Relaxed structures: P-62m TaN(10-11) on Fm-3m ZrO2(110)

2 cells of TaN(10-11) on 3 of ZrO2(110), with [1-210] along [001]; the film is strained by +0.7% and −2.2% in the plane and +0.6% along its normal. The learned potential PET-MAD placed the film on the substrate, for up to three pairs of terminations. DFT then relaxed up to 6 Å on each side of the interface, with the rest of the substrate held and the rest of the film rigid, and the same atoms of each slab alone.

The interface (30 N, 66 O, 30 Ta and 33 Zr atoms), relaxed in r2SCAN+rVV10:
159
Lattice="0 5.0807 0 -10.7778 0 0 0 0 44.8" pbc="T T F"
O -8.981 1.227 6.656
O -5.389 1.227 6.656
O -1.796 1.227 6.656
O -8.982 3.863 6.656
O -5.389 3.863 6.656
O -1.797 3.863 6.656
Zr -7.184 5.079 6.92
Zr -3.592 5.079 6.92
Zr 0.001 5.079 6.92
Zr -8.98 2.539 8.31
Zr -5.387 2.539 8.31
Zr -1.795 2.539 8.31
O -7.184 1.272 8.493
O -3.592 1.272 8.493
O 0.001 1.272 8.493
O -10.776 3.796 8.492
O -7.184 3.796 8.492
O -3.591 3.796 8.492
O -8.981 1.271 10.286
O -5.388 1.271 10.286
O -1.796 1.271 10.286
O -8.981 3.819 10.287
O -5.389 3.819 10.287
O -1.796 3.819 10.287
Zr -7.186 0 10.36
Zr -3.593 0 10.36
Zr 0 0 10.36
O -7.185 1.27 12.075
O -3.593 1.27 12.075
O 0 1.27 12.075
Zr -8.982 2.54 12.075
Zr -5.389 2.54 12.075
Zr -1.796 2.54 12.075
O -7.185 3.811 12.075
O -3.593 3.811 12.075
O 0 3.811 12.075
Zr -7.185 0 13.871
Zr -3.593 0 13.871
Zr 0 0 13.871
O -8.982 1.27 13.871
O -5.389 1.27 13.871
O -1.796 1.27 13.871
O -8.982 3.811 13.871
O -5.389 3.811 13.871
O -1.796 3.811 13.871
O -7.185 1.27 15.668
O -3.593 1.27 15.668
O 0 1.27 15.668
Zr -8.982 2.54 15.668
Zr -5.389 2.54 15.668
Zr -1.796 2.54 15.668
O -7.185 3.811 15.668
O -3.593 3.811 15.668
O 0 3.811 15.668
Zr -7.185 0 17.464
Zr -3.593 0 17.464
Zr 0 0 17.464
O -8.982 1.27 17.464
O -5.389 1.27 17.464
O -1.796 1.27 17.464
O -8.982 3.811 17.464
O -5.389 3.811 17.464
O -1.796 3.811 17.464
O -7.185 1.27 19.26
O -3.593 1.27 19.26
O 0 1.27 19.26
Zr -8.982 2.54 19.26
Zr -5.389 2.54 19.26
Zr -1.796 2.54 19.26
O -7.185 3.811 19.26
O -3.593 3.811 19.26
O 0 3.811 19.26
O -1.732 1.119 20.949
O -5.398 3.776 20.925
Zr -3.567 5.075 21.011
Zr -0.088 5.053 21.039
O -9.106 1.083 21.116
O -5.416 1.234 21.125
O -1.878 3.679 21.106
Zr -7.175 5.036 21.076
O -8.796 3.606 21.164
O -3.443 1.441 22.684
Zr -5.355 2.574 22.78
O -0.002 3.757 22.758
O -3.734 3.959 22.831
O -7.35 1.562 22.869
Zr -9.207 2.42 22.902
O -6.638 4.191 23.006
O -0.151 1.247 23.149
Zr -1.853 2.766 23.087
O -8.798 3.939 24.342
O -1.765 4.38 24.334
Zr -3.562 0.287 24.444
O -5.388 1.335 24.393
Zr -7.19 0.303 24.574
Zr -10.57 4.843 24.742
O -9.107 1.354 25.053
O -2.437 1.871 25.083
O -4.688 3.884 25.222
N -0.565 3.031 26.363
N -6.498 0.238 26.614
Ta -9.86 1.879 26.993
Ta -2.29 1.895 27.121
Ta -4.763 4.27 27.081
N -2.535 4.991 27.336
N -7.882 2.369 27.492
Ta -7.859 4.332 27.634
Ta -0.458 4.463 27.795
Ta -5.907 1.816 27.859
N -3.874 2.743 28.259
N -9.387 0.329 28.433
N -4.8 0.28 28.934
N -10.155 2.888 28.895
Ta -2.949 4.394 29.388
Ta -8.364 1.859 29.498
Ta -0.884 1.888 29.837
N -6.275 2.361 29.901
Ta -6.289 4.382 29.914
N -0.924 4.961 29.872
Ta -4.215 1.836 30.243
Ta -9.652 4.405 30.291
N -2.391 2.835 30.799
N -7.799 0.302 30.866
N -3.223 0.297 31.347
N -8.607 2.855 31.373
Ta -6.766 1.844 31.917
Ta -1.395 4.391 31.898
Ta -10.098 1.865 32.316
N -4.735 2.397 32.32
Ta -4.709 4.405 32.316
N -10.124 4.937 32.32
Ta -2.658 1.851 32.733
Ta -8.047 4.392 32.733
N -6.205 0.286 33.282
N -0.816 2.827 33.282
N -1.646 0.29 33.814
N -7.035 2.831 33.814
Ta -5.203 1.851 34.377
Ta -10.592 4.391 34.377
Ta -8.508 1.854 34.796
N -3.146 2.385 34.778
Ta -3.119 4.395 34.796
N -8.535 4.926 34.778
Ta -1.095 1.847 35.186
Ta -6.484 4.387 35.186
N -4.649 0.285 35.726
N -10.038 2.826 35.726
N -0.106 0.266 36.276
N -5.495 2.806 36.276
Ta -3.529 1.87 36.827
Ta -8.918 4.41 36.827
Ta -7.076 1.869 37.224
Ta -1.687 4.409 37.224
N -1.506 2.423 37.308
N -6.895 4.964 37.308
Ta -10.218 1.874 37.509
Ta -4.829 4.414 37.509
N -3.192 0.257 38.118
N -8.581 2.797 38.118

The strained slab of P-62m TaN(10-11) alone (30 N and 30 Ta atoms), relaxed in r2SCAN+rVV10:
60
Lattice="0 5.0807 0 -10.7778 0 0 0 0 25.6" pbc="T T F"
N -6.285 0.271 7.026
N -0.896 2.811 7.026
Ta -10.041 1.879 7.592
Ta -4.652 4.419 7.592
Ta -2.401 1.869 7.928
N -7.94 2.416 7.87
Ta -7.79 4.41 7.928
N -2.551 4.956 7.87
Ta -5.904 1.882 8.272
Ta -0.515 4.423 8.272
N -9.352 0.281 8.876
N -3.963 2.821 8.876
N -4.823 0.299 9.398
N -10.211 2.839 9.398
Ta -8.365 1.85 9.93
Ta -2.976 4.39 9.93
Ta -0.928 1.85 10.354
N -6.311 2.377 10.35
Ta -6.317 4.391 10.354
N -0.922 4.917 10.35
Ta -4.267 1.85 10.751
Ta -9.656 4.39 10.751
N -7.819 0.293 11.318
N -2.43 2.833 11.318
N -3.242 0.3 11.837
N -8.631 2.84 11.837
Ta -6.797 1.841 12.387
Ta -1.408 4.381 12.387
Ta -10.12 1.857 12.796
N -4.757 2.39 12.8
Ta -4.731 4.398 12.796
N -10.146 4.93 12.8
Ta -2.681 1.844 13.213
Ta -8.07 4.384 13.213
N -6.227 0.279 13.762
N -0.839 2.82 13.762
N -1.668 0.283 14.294
N -7.057 2.824 14.294
Ta -5.225 1.844 14.857
Ta -10.614 4.384 14.857
Ta -8.53 1.847 15.276
N -3.168 2.378 15.257
Ta -3.141 4.388 15.276
N -8.557 4.918 15.257
Ta -1.117 1.84 15.666
Ta -6.506 4.38 15.666
N -4.672 0.278 16.206
N -10.061 2.818 16.206
N -0.128 0.259 16.756
N -5.517 2.799 16.756
Ta -3.551 1.863 17.307
Ta -8.94 4.403 17.307
Ta -7.098 1.862 17.704
Ta -1.71 4.402 17.704
N -1.528 2.416 17.788
N -6.917 4.956 17.788
Ta -10.24 1.866 17.989
Ta -4.851 4.407 17.989
N -3.214 0.249 18.598
N -8.603 2.79 18.598
